Relaxed structures from a DFT study of Hf(OiPr)4 adsorbed on Si(100)-(2×1), with one OH and one H on each dimer, and every OH on the same side of the row

They can include metastable forms and reference structures, such as a clean host or a free molecule. Learned potentials proposed many of the starting structures, and made any amorphous part.

A slab (C12H76HfO12Si112), relaxed in r2SCAN+rVV10 with the first 64 atoms held:
213
Lattice="15.3747 0 0 0 15.3747 0 0 0 35" pbc="T T F"
H 1.139 0 5.006
H 2.704 0 5.006
H 4.983 0 5.006
H 6.548 0 5.006
H 8.827 0 5.006
H 10.392 0 5.006
H 12.671 0 5.006
H 14.235 0 5.006
H 1.137 3.844 5
H 2.707 3.844 5
H 4.98 3.844 5
H 6.551 3.844 5
H 8.824 3.844 5
H 10.395 3.844 5
H 12.668 3.844 5
H 14.238 3.844 5
H 1.139 7.687 5.006
H 2.704 7.687 5.006
H 4.983 7.687 5.006
H 6.548 7.687 5.006
H 8.827 7.687 5.006
H 10.392 7.687 5.006
H 12.671 7.687 5.006
H 14.235 7.687 5.006
H 1.137 11.531 5
H 2.707 11.531 5
H 4.98 11.531 5
H 6.551 11.531 5
H 8.824 11.531 5
H 10.395 11.531 5
H 12.668 11.531 5
H 14.238 11.531 5
Si 0 0 5.928
Si 3.844 0 5.928
Si 7.687 0 5.928
Si 11.531 0 5.928
Si 0 3.844 5.928
Si 3.844 3.844 5.928
Si 7.687 3.844 5.928
Si 11.531 3.844 5.928
Si 0 7.687 5.928
Si 3.844 7.687 5.928
Si 7.687 7.687 5.928
Si 11.531 7.687 5.928
Si 0 11.531 5.928
Si 3.844 11.531 5.928
Si 7.687 11.531 5.928
Si 11.531 11.531 5.928
Si 0 1.922 7.287
Si 3.844 1.922 7.287
Si 7.687 1.922 7.287
Si 11.531 1.922 7.287
Si 0 5.766 7.287
Si 3.844 5.766 7.287
Si 7.687 5.766 7.287
Si 11.531 5.766 7.287
Si 0 9.609 7.287
Si 3.844 9.609 7.287
Si 7.687 9.609 7.287
Si 11.531 9.609 7.287
Si 0 13.453 7.287
Si 3.844 13.453 7.287
Si 7.687 13.453 7.287
Si 11.531 13.453 7.287
Si 1.925 1.953 8.646
Si 5.763 1.954 8.648
Si 9.611 1.958 8.642
Si 13.451 1.954 8.642
Si 1.925 5.732 8.646
Si 5.763 5.732 8.648
Si 9.609 5.734 8.646
Si 13.451 5.736 8.642
Si 1.923 9.64 8.644
Si 5.764 9.642 8.644
Si 9.611 9.639 8.642
Si 13.452 9.641 8.643
Si 1.928 13.424 8.644
Si 5.761 13.43 8.649
Si 9.612 13.424 8.643
Si 13.449 13.418 8.639
Si 1.937 0.001 9.926
Si 5.749 0.008 9.937
Si 9.62 0.007 9.919
Si 1.92 7.687 9.923
Si 5.763 7.688 9.923
Si 9.607 7.688 9.924
Si 13.449 7.689 9.921
Si 13.443 15.371 9.911
Si 1.932 3.841 10.087
Si 5.758 3.841 10.091
Si 9.611 3.843 10.085
Si 13.45 3.846 10.077
Si 1.922 11.53 10.077
Si 5.764 11.534 10.078
Si 9.616 11.529 10.073
Si 13.452 11.53 10.077
Si 3.842 7.673 11.244
Si 7.684 7.672 11.243
Si 11.528 7.674 11.244
Si 15.37 7.673 11.241
Si 15.371 15.341 11.206
Si 7.693 15.362 11.22
Si 3.837 0.007 11.291
Si 11.536 15.369 11.254
Si 0 3.839 11.464
Si 3.845 3.823 11.512
Si 7.685 3.84 11.479
Si 11.533 3.836 11.486
Si -0.001 11.526 11.471
Si 3.842 11.533 11.476
Si 7.694 11.52 11.462
Si 11.533 11.528 11.478
Si 7.685 1.807 12.706
Si 11.54 1.82 12.749
Si 15.37 1.795 12.655
Si 3.843 5.858 12.74
Si 7.687 5.857 12.736
Si 11.531 5.857 12.734
Si 15.37 5.852 12.725
Si 3.837 9.508 12.715
Si 7.682 9.505 12.719
Si 11.524 9.504 12.722
Si 15.364 9.506 12.717
Si 0.003 13.544 12.715
Si 7.702 13.541 12.695
Si 11.537 13.544 12.736
Si 3.818 1.821 12.822
Si 3.834 13.537 12.752
Si 5.788 1.155 13.947
Si 9.596 1.204 13.939
Si 13.486 1.212 13.94
Si 1.913 6.489 13.929
Si 5.766 6.485 13.945
Si 9.61 6.475 13.947
Si 13.454 6.474 13.944
Si 1.91 8.908 13.937
Si 5.753 8.908 13.945
Si 9.597 8.899 13.947
Si 13.442 8.897 13.947
Si 5.79 14.117 13.923
Si 9.608 14.157 13.936
Si 13.464 14.163 13.937
Si 1.837 1.213 13.996
Si 1.906 14.162 13.954
H 1.89 5.997 15.337
H 13.458 5.958 15.347
H 1.851 13.594 15.331
H 5.884 13.563 15.298
H 9.586 13.639 15.339
H 13.474 13.642 15.338
H 5.773 5.975 15.351
H 9.607 5.96 15.35
O 5.878 1.725 15.542
O 1.525 1.849 15.479
O 9.45 1.86 15.466
O 13.534 1.858 15.47
O 1.826 9.549 15.476
O 9.492 9.548 15.479
O 13.341 9.544 15.479
O 5.655 9.56 15.478
H 14.428 1.949 15.827
H 6.769 1.761 15.945
H 2.668 9.641 15.931
H 6.49 9.645 15.948
H 10.253 1.895 15.995
H 3.555 4.439 16.027
H 10.321 9.615 15.963
H 14.172 9.617 15.959
H 2.285 2.103 16.077
H 3.927 12.977 16.431
O 4.253 14.918 16.938
O 3.517 2.627 16.977
C 3.506 4.048 17.054
H 1.35 4.136 17.135
H 5.65 4.201 17.34
C 4.044 13.577 17.345
H 6.16 13.159 17.506
Hf 4.832 1.264 17.612
H 1.925 13.89 17.612
C 2.209 4.502 17.7
H 2.155 5.591 17.741
H 9.153 0.387 17.805
C 4.725 4.532 17.822
O 6.775 1.53 17.88
H 4.75 5.623 17.873
H 8.982 2.969 17.998
C 5.256 13.072 18.113
C 2.771 13.483 18.168
H 5.129 12.025 18.396
H 2.55 12.444 18.426
H 2.147 4.111 18.719
C 8.635 0.315 18.764
H 4.702 4.145 18.847
H 8.061 14.761 18.769
C 7.712 1.51 18.938
C 8.472 2.826 18.953
H 5.391 13.663 19.024
H 7.785 3.662 19.099
H 2.885 14.056 19.091
O 4.409 1.169 19.477
H 9.377 0.269 19.564
H 9.213 2.843 19.755
H 7.166 1.402 19.888
H 2.208 2.302 20.387
H 2.038 0.549 20.544
C 4.049 1.267 20.831
C 2.542 1.43 20.949
H 4.536 2.162 21.245
H 4.069 14.518 21.204
H 5.632 15.313 21.462
C 4.553 0.046 21.585
H 2.244 1.552 21.993
H 4.332 0.132 22.651

A slab (C12H76HfO12Si112), relaxed in r2SCAN+rVV10 with the first 64 atoms held:
213
Lattice="15.3747 0 0 0 15.3747 0 0 0 35" pbc="T T F"
H 1.139 0 5.006
H 2.704 0 5.006
H 4.983 0 5.006
H 6.548 0 5.006
H 8.827 0 5.006
H 10.392 0 5.006
H 12.671 0 5.006
H 14.235 0 5.006
H 1.137 3.844 5
H 2.707 3.844 5
H 4.98 3.844 5
H 6.551 3.844 5
H 8.824 3.844 5
H 10.395 3.844 5
H 12.668 3.844 5
H 14.238 3.844 5
H 1.139 7.687 5.006
H 2.704 7.687 5.006
H 4.983 7.687 5.006
H 6.548 7.687 5.006
H 8.827 7.687 5.006
H 10.392 7.687 5.006
H 12.671 7.687 5.006
H 14.235 7.687 5.006
H 1.137 11.531 5
H 2.707 11.531 5
H 4.98 11.531 5
H 6.551 11.531 5
H 8.824 11.531 5
H 10.395 11.531 5
H 12.668 11.531 5
H 14.238 11.531 5
Si 0 0 5.928
Si 3.844 0 5.928
Si 7.687 0 5.928
Si 11.531 0 5.928
Si 0 3.844 5.928
Si 3.844 3.844 5.928
Si 7.687 3.844 5.928
Si 11.531 3.844 5.928
Si 0 7.687 5.928
Si 3.844 7.687 5.928
Si 7.687 7.687 5.928
Si 11.531 7.687 5.928
Si 0 11.531 5.928
Si 3.844 11.531 5.928
Si 7.687 11.531 5.928
Si 11.531 11.531 5.928
Si 0 1.922 7.287
Si 3.844 1.922 7.287
Si 7.687 1.922 7.287
Si 11.531 1.922 7.287
Si 0 5.766 7.287
Si 3.844 5.766 7.287
Si 7.687 5.766 7.287
Si 11.531 5.766 7.287
Si 0 9.609 7.287
Si 3.844 9.609 7.287
Si 7.687 9.609 7.287
Si 11.531 9.609 7.287
Si 0 13.453 7.287
Si 3.844 13.453 7.287
Si 7.687 13.453 7.287
Si 11.531 13.453 7.287
Si 1.923 1.952 8.642
Si 5.764 1.955 8.643
Si 9.61 1.954 8.644
Si 13.452 1.955 8.644
Si 1.925 5.737 8.643
Si 5.761 5.732 8.64
Si 9.615 5.737 8.645
Si 13.449 5.742 8.648
Si 1.924 9.645 8.642
Si 5.764 9.642 8.643
Si 9.612 9.641 8.647
Si 13.45 9.642 8.648
Si 1.923 13.422 8.645
Si 5.764 13.423 8.643
Si 9.612 13.42 8.647
Si 13.45 13.42 8.647
Si 1.92 0.001 9.923
Si 5.761 0.002 9.921
Si 9.607 0 9.923
Si 13.45 0.001 9.923
Si 1.934 7.693 9.919
Si 5.757 7.685 9.913
Si 9.624 7.689 9.928
Si 13.436 7.695 9.936
Si 1.929 3.842 10.074
Si 5.765 3.844 10.078
Si 9.61 3.844 10.078
Si 13.451 3.847 10.078
Si 1.925 11.531 10.084
Si 5.762 11.533 10.077
Si 9.619 11.529 10.088
Si 13.445 11.529 10.09
Si 0.005 7.67 11.218
Si 7.685 7.656 11.208
Si 3.841 15.362 11.244
Si 7.682 15.362 11.24
Si 11.529 15.361 11.244
Si 15.372 15.361 11.243
Si 3.849 7.683 11.256
Si 11.526 7.695 11.292
Si 0.007 3.834 11.463
Si 3.846 3.842 11.478
Si 7.687 3.841 11.472
Si 11.53 3.848 11.478
Si 3.846 11.523 11.487
Si 7.688 11.527 11.464
Si 11.533 11.512 11.512
Si 15.373 11.529 11.476
Si 3.836 1.818 12.722
Si 7.676 1.821 12.716
Si 11.525 1.823 12.715
Si 15.369 1.818 12.719
Si 0.013 5.853 12.699
Si 3.85 5.857 12.737
Si 7.691 5.858 12.717
Si 0.001 9.494 12.696
Si 7.685 9.484 12.659
Si 0 13.545 12.735
Si 3.844 13.545 12.735
Si 7.681 13.542 12.724
Si 11.529 13.547 12.74
Si 11.522 5.853 12.755
Si 3.853 9.508 12.752
Si 11.509 9.511 12.821
Si 1.91 1.212 13.947
Si 5.754 1.211 13.947
Si 9.597 1.224 13.936
Si 13.441 1.222 13.944
Si 13.476 6.434 13.93
Si 1.92 6.469 13.936
Si 5.777 6.477 13.939
Si 13.482 8.848 13.942
Si 1.905 8.891 13.937
Si 5.8 8.9 13.943
Si 1.922 14.163 13.946
Si 5.767 14.163 13.944
Si 9.598 14.18 13.928
Si 13.454 14.173 13.943
Si 9.594 6.478 13.957
Si 9.53 8.905 13.999
H 9.54 5.912 15.336
H 13.564 5.884 15.308
H 1.9 5.954 15.34
H 5.786 5.955 15.34
H 1.919 13.647 15.35
H 5.771 13.646 15.347
H 9.57 13.691 15.337
H 13.463 13.664 15.349
O 1.804 1.861 15.479
O 5.655 1.858 15.479
O 9.513 1.863 15.475
O 13.341 1.872 15.478
O 13.59 9.433 15.531
O 1.742 9.545 15.462
O 5.848 9.545 15.474
O 9.229 9.543 15.483
H 6.741 9.637 15.831
H 10.355 1.956 15.931
H 14.177 1.961 15.947
H 14.487 9.502 15.915
H 2.633 1.927 15.964
H 6.486 1.932 15.958
H 2.531 9.555 16.012
H 11.225 12.205 16.021
H 9.992 9.825 16.064
H 11.582 5.373 16.486
O 11.228 10.38 16.944
O 11.987 7.304 16.97
C 11.19 11.8 17.043
H 9.034 11.849 17.141
H 13.333 11.986 17.316
C 11.715 5.981 17.392
H 13.809 5.478 17.581
H 9.61 6.389 17.628
Hf 12.553 9.042 17.608
C 9.891 12.22 17.706
C 12.407 12.299 17.807
H 9.819 13.307 17.767
H 1.476 8.174 17.933
O 14.49 9.361 17.873
H 1.343 10.772 17.88
H 12.414 13.389 17.865
C 12.897 5.435 18.179
C 10.43 5.955 18.201
H 12.724 4.398 18.474
H 10.161 4.932 18.474
H 9.845 11.809 18.718
C 0.824 10.724 18.84
H 12.397 11.904 18.829
C 0.945 8.202 18.888
C 0.042 9.424 18.937
H 0.151 11.58 18.902
H 0.353 7.288 18.973
H 13.047 6.031 19.084
H 10.557 6.539 19.116
O 12.136 8.989 19.475
H 1.559 10.802 19.644
H 1.676 8.219 19.699
H 14.861 9.415 19.888
H 10.066 10.193 20.582
H 9.861 8.446 20.761
C 11.909 9.105 20.856
C 10.426 9.312 21.114
H 11.902 6.985 21.245
H 12.458 9.988 21.216
H 13.505 7.733 21.342
C 12.447 7.875 21.569
H 10.231 9.445 22.18
H 12.333 7.973 22.651

A slab (C12H76HfO12Si112), relaxed in r2SCAN+rVV10 with the first 64 atoms held:
213
Lattice="15.3747 0 0 0 15.3747 0 0 0 35" pbc="T T F"
H 1.139 0 5.006
H 2.704 0 5.006
H 4.983 0 5.006
H 6.548 0 5.006
H 8.827 0 5.006
H 10.392 0 5.006
H 12.671 0 5.006
H 14.235 0 5.006
H 1.137 3.844 5
H 2.707 3.844 5
H 4.98 3.844 5
H 6.551 3.844 5
H 8.824 3.844 5
H 10.395 3.844 5
H 12.668 3.844 5
H 14.238 3.844 5
H 1.139 7.687 5.006
H 2.704 7.687 5.006
H 4.983 7.687 5.006
H 6.548 7.687 5.006
H 8.827 7.687 5.006
H 10.392 7.687 5.006
H 12.671 7.687 5.006
H 14.235 7.687 5.006
H 1.137 11.531 5
H 2.707 11.531 5
H 4.98 11.531 5
H 6.551 11.531 5
H 8.824 11.531 5
H 10.395 11.531 5
H 12.668 11.531 5
H 14.238 11.531 5
Si 0 0 5.928
Si 3.844 0 5.928
Si 7.687 0 5.928
Si 11.531 0 5.928
Si 0 3.844 5.928
Si 3.844 3.844 5.928
Si 7.687 3.844 5.928
Si 11.531 3.844 5.928
Si 0 7.687 5.928
Si 3.844 7.687 5.928
Si 7.687 7.687 5.928
Si 11.531 7.687 5.928
Si 0 11.531 5.928
Si 3.844 11.531 5.928
Si 7.687 11.531 5.928
Si 11.531 11.531 5.928
Si 0 1.922 7.287
Si 3.844 1.922 7.287
Si 7.687 1.922 7.287
Si 11.531 1.922 7.287
Si 0 5.766 7.287
Si 3.844 5.766 7.287
Si 7.687 5.766 7.287
Si 11.531 5.766 7.287
Si 0 9.609 7.287
Si 3.844 9.609 7.287
Si 7.687 9.609 7.287
Si 11.531 9.609 7.287
Si 0 13.453 7.287
Si 3.844 13.453 7.287
Si 7.687 13.453 7.287
Si 11.531 13.453 7.287
Si 1.924 1.952 8.642
Si 5.764 1.956 8.643
Si 9.61 1.954 8.644
Si 13.451 1.952 8.643
Si 1.928 5.735 8.642
Si 5.76 5.74 8.645
Si 9.615 5.74 8.647
Si 13.446 5.735 8.642
Si 1.925 9.644 8.642
Si 5.763 9.643 8.645
Si 9.612 9.641 8.648
Si 13.449 9.642 8.645
Si 1.925 13.422 8.645
Si 5.763 13.421 8.646
Si 9.613 13.419 8.648
Si 13.449 13.421 8.645
Si 1.921 0.001 9.923
Si 5.761 0.003 9.92
Si 9.607 0.001 9.923
Si 13.45 -0.001 9.922
Si 1.943 7.691 9.916
Si 5.751 7.693 9.927
Si 9.626 7.692 9.934
Si 13.428 7.688 9.921
Si 1.93 3.841 10.073
Si 5.764 3.847 10.077
Si 9.61 3.846 10.078
Si 13.451 3.844 10.075
Si 1.931 11.531 10.083
Si 5.76 11.53 10.086
Si 9.619 11.527 10.091
Si 13.441 11.53 10.084
Si 0 7.65 11.185
Si 7.686 7.663 11.215
Si 3.841 15.364 11.244
Si 7.681 15.364 11.239
Si 11.529 15.361 11.243
Si 15.372 15.357 11.242
Si 3.842 7.701 11.281
Si 11.533 7.698 11.296
Si 0.005 3.828 11.458
Si 3.846 3.845 11.48
Si 7.686 3.842 11.47
Si 11.532 3.848 11.476
Si 3.844 11.518 11.503
Si 7.689 11.525 11.471
Si 11.534 11.511 11.515
Si 15.372 11.535 11.458
Si 15.366 9.481 12.632
Si 3.836 1.82 12.723
Si 7.676 1.823 12.714
Si 11.526 1.823 12.714
Si 15.369 1.815 12.716
Si 0.007 5.848 12.686
Si 3.852 5.86 12.742
Si 7.689 5.859 12.716
Si 7.692 9.485 12.675
Si 0.001 13.541 12.734
Si 3.844 13.548 12.735
Si 7.681 13.544 12.724
Si 11.53 13.547 12.739
Si 11.528 5.853 12.754
Si 3.841 9.518 12.807
Si 11.523 9.512 12.832
Si 1.909 1.212 13.946
Si 5.755 1.213 13.947
Si 9.597 1.227 13.933
Si 13.441 1.22 13.943
Si 13.482 6.434 13.931
Si 1.911 6.46 13.927
Si 5.779 6.476 13.946
Si 13.512 8.848 13.935
Si 1.848 8.877 13.929
Si 1.922 14.163 13.946
Si 5.767 14.165 13.945
Si 9.598 14.185 13.925
Si 13.455 14.171 13.942
Si 9.596 6.471 13.95
Si 5.81 8.901 13.967
Si 9.547 8.899 14.007
H 5.792 5.945 15.343
H 9.541 5.894 15.323
H 13.582 5.871 15.304
H 1.876 5.952 15.334
H 1.918 13.649 15.35
H 5.772 13.649 15.348
H 9.569 13.701 15.334
H 13.467 13.664 15.348
O 1.464 9.507 15.428
O 1.8 1.861 15.477
O 5.658 1.861 15.479
O 9.511 1.865 15.472
O 13.344 1.868 15.477
O 13.732 9.442 15.514
O 5.899 9.53 15.5
O 9.286 9.524 15.506
H 14.67 9.534 15.777
H 6.801 9.624 15.834
H 10.353 1.953 15.931
H 14.179 1.95 15.948
H 2.627 1.921 15.966
H 6.49 1.934 15.956
H 10.066 9.825 16.049
H 11.299 12.274 15.989
H 1.972 9.235 16.198
H 11.587 5.48 16.481
O 12.1 7.397 16.913
O 11.344 10.437 16.885
H 9.075 11.823 16.992
C 11.235 11.852 17.003
C 11.706 6.117 17.369
H 13.353 12.105 17.401
H 9.632 6.709 17.461
Hf 12.678 9.123 17.579
C 9.889 12.203 17.61
H 13.74 5.478 17.715
H 9.775 13.285 17.702
C 12.389 12.392 17.832
O 14.605 9.429 17.948
H 12.361 13.482 17.883
C 10.371 6.211 18.09
H 1.444 8.069 18.174
H 1.928 9.791 18.151
H 9.997 5.216 18.345
C 12.792 5.526 18.253
H 12.526 4.517 18.578
H 9.807 11.757 18.604
C 1.454 9.002 18.743
H 12.329 12.001 18.854
H 10.484 6.786 19.011
H 12.927 6.15 19.142
C 0.035 9.414 19.108
H 0.394 11.535 19.084
O 12.163 8.996 19.425
H 2.062 8.85 19.637
H 15.004 8.671 19.812
C 0.011 10.78 19.775
H 9.578 9.103 19.863
H 14.366 11.048 20.052
H 10.296 10.556 20.577
C 11.558 8.818 20.679
C 10.188 9.475 20.688
H 0.627 10.79 20.677
H 11.434 7.736 20.84
H 9.667 9.275 21.627
H 13.443 8.903 21.734
H 12.578 10.446 21.657
C 12.456 9.366 21.776
H 12.023 9.175 22.759

A slab (C12H76HfO12Si112), relaxed in r2SCAN+rVV10 with the first 64 atoms held:
213
Lattice="15.3747 0 0 0 15.3747 0 0 0 35" pbc="T T F"
H 1.139 0 5.006
H 2.704 0 5.006
H 4.983 0 5.006
H 6.548 0 5.006
H 8.827 0 5.006
H 10.392 0 5.006
H 12.671 0 5.006
H 14.235 0 5.006
H 1.137 3.844 5
H 2.707 3.844 5
H 4.98 3.844 5
H 6.551 3.844 5
H 8.824 3.844 5
H 10.395 3.844 5
H 12.668 3.844 5
H 14.238 3.844 5
H 1.139 7.687 5.006
H 2.704 7.687 5.006
H 4.983 7.687 5.006
H 6.548 7.687 5.006
H 8.827 7.687 5.006
H 10.392 7.687 5.006
H 12.671 7.687 5.006
H 14.235 7.687 5.006
H 1.137 11.531 5
H 2.707 11.531 5
H 4.98 11.531 5
H 6.551 11.531 5
H 8.824 11.531 5
H 10.395 11.531 5
H 12.668 11.531 5
H 14.238 11.531 5
Si 0 0 5.928
Si 3.844 0 5.928
Si 7.687 0 5.928
Si 11.531 0 5.928
Si 0 3.844 5.928
Si 3.844 3.844 5.928
Si 7.687 3.844 5.928
Si 11.531 3.844 5.928
Si 0 7.687 5.928
Si 3.844 7.687 5.928
Si 7.687 7.687 5.928
Si 11.531 7.687 5.928
Si 0 11.531 5.928
Si 3.844 11.531 5.928
Si 7.687 11.531 5.928
Si 11.531 11.531 5.928
Si 0 1.922 7.287
Si 3.844 1.922 7.287
Si 7.687 1.922 7.287
Si 11.531 1.922 7.287
Si 0 5.766 7.287
Si 3.844 5.766 7.287
Si 7.687 5.766 7.287
Si 11.531 5.766 7.287
Si 0 9.609 7.287
Si 3.844 9.609 7.287
Si 7.687 9.609 7.287
Si 11.531 9.609 7.287
Si 0 13.453 7.287
Si 3.844 13.453 7.287
Si 7.687 13.453 7.287
Si 11.531 13.453 7.287
Si 1.925 1.953 8.646
Si 5.763 1.954 8.647
Si 9.611 1.957 8.642
Si 13.451 1.955 8.643
Si 1.925 5.732 8.646
Si 5.763 5.733 8.647
Si 9.61 5.734 8.645
Si 13.451 5.735 8.644
Si 1.923 9.641 8.644
Si 5.764 9.642 8.644
Si 9.611 9.639 8.642
Si 13.452 9.642 8.642
Si 1.927 13.424 8.644
Si 5.761 13.428 8.647
Si 9.613 13.424 8.643
Si 13.449 13.422 8.641
Si 1.935 0.001 9.927
Si 5.748 0.005 9.932
Si 9.623 0.006 9.918
Si 13.442 0.001 9.917
Si 1.92 7.688 9.923
Si 5.764 7.688 9.922
Si 9.607 7.688 9.924
Si 13.449 7.69 9.921
Si 1.931 3.842 10.087
Si 5.758 3.841 10.088
Si 9.614 3.844 10.084
Si 13.449 3.845 10.08
Si 1.923 11.532 10.077
Si 5.764 11.533 10.077
Si 9.615 11.529 10.074
Si 13.452 11.532 10.077
Si 3.842 7.673 11.242
Si 7.685 7.673 11.243
Si 11.529 7.675 11.244
Si 15.369 7.676 11.24
Si 15.372 15.349 11.212
Si 7.692 15.355 11.213
Si 3.838 0.005 11.287
Si 11.533 0 11.262
Si 0.001 3.838 11.467
Si 3.845 3.825 11.508
Si 7.686 3.842 11.474
Si 11.533 3.834 11.491
Si -0.001 11.528 11.47
Si 3.843 11.534 11.476
Si 7.693 11.52 11.463
Si 11.533 11.53 11.478
Si 0 1.799 12.67
Si 7.684 1.804 12.688
Si 3.843 5.859 12.738
Si 7.688 5.856 12.735
Si 11.532 5.858 12.734
Si 15.369 5.855 12.724
Si 3.838 9.509 12.713
Si 7.681 9.505 12.72
Si 11.524 9.505 12.721
Si 15.364 9.509 12.717
Si 0.002 13.546 12.714
Si 7.697 13.54 12.697
Si 11.537 13.545 12.737
Si 3.821 1.821 12.812
Si 11.535 1.823 12.766
Si 3.837 13.539 12.753
Si 5.791 1.163 13.936
Si 9.579 1.2 13.942
Si 13.486 1.212 13.949
Si 1.913 6.493 13.925
Si 5.767 6.485 13.943
Si 9.61 6.476 13.946
Si 13.455 6.476 13.944
Si 1.911 8.911 13.935
Si 5.753 8.908 13.944
Si 9.598 8.9 13.947
Si 13.442 8.899 13.946
Si 5.789 14.123 13.932
Si 9.605 14.153 13.934
Si 13.464 14.163 13.939
Si 1.852 1.217 14.004
Si 1.906 14.163 13.95
H 1.889 6.002 15.332
H 5.776 5.976 15.348
H 9.607 5.961 15.349
H 13.459 5.96 15.347
H 1.847 13.588 15.324
H 5.878 13.567 15.308
H 9.583 13.635 15.337
H 13.475 13.639 15.339
O 5.897 1.769 15.513
O 9.373 1.843 15.468
O 13.534 1.85 15.483
O 1.577 1.851 15.494
O 1.83 9.549 15.474
O 9.495 9.548 15.479
O 13.341 9.546 15.479
O 5.65 9.556 15.478
H 14.426 1.943 15.842
H 6.796 1.841 15.89
H 2.674 9.642 15.928
H 3.611 4.49 16.014
H 6.484 9.642 15.951
H 10.325 9.616 15.961
H 14.171 9.618 15.959
H 10.133 1.815 16.058
H 2.342 2.121 16.075
H 3.856 13.108 16.457
O 3.577 2.689 16.985
C 3.543 4.111 17.045
O 4.359 15.011 16.961
H 1.385 4.173 17.075
H 5.677 4.299 17.384
C 3.984 13.708 17.37
H 1.903 14.258 17.511
Hf 4.917 1.361 17.639
H 8.777 15.324 17.626
C 2.226 4.555 17.655
H 2.158 5.645 17.682
H 6.03 13.073 17.651
C 4.736 4.625 17.835
O 6.846 1.706 17.861
H 4.745 5.716 17.868
C 2.663 13.764 18.117
H 8.728 2.366 18.222
C 5.091 13.09 18.208
H 2.312 12.759 18.364
H 4.839 12.066 18.494
C 8.59 0.27 18.653
C 8.001 1.672 18.668
H 2.145 4.176 18.676
H 4.69 4.254 18.865
H 2.786 14.33 19.043
H 5.238 13.677 19.12
H 7.887 14.942 19.109
H 9.528 0.23 19.21
O 4.444 1.25 19.492
C 7.684 2.143 20.078
H 7.234 3.138 20.055
H 2.42 2.698 20.381
H 1.98 0.989 20.477
H 6.978 1.458 20.552
H 8.59 2.186 20.686
C 4.067 1.38 20.838
C 2.6 1.77 20.923
H 3.748 14.649 21.183
H 4.675 2.184 21.281
H 5.407 15.186 21.483
C 4.356 0.087 21.584
H 2.294 1.908 21.962
H 4.128 0.197 22.646
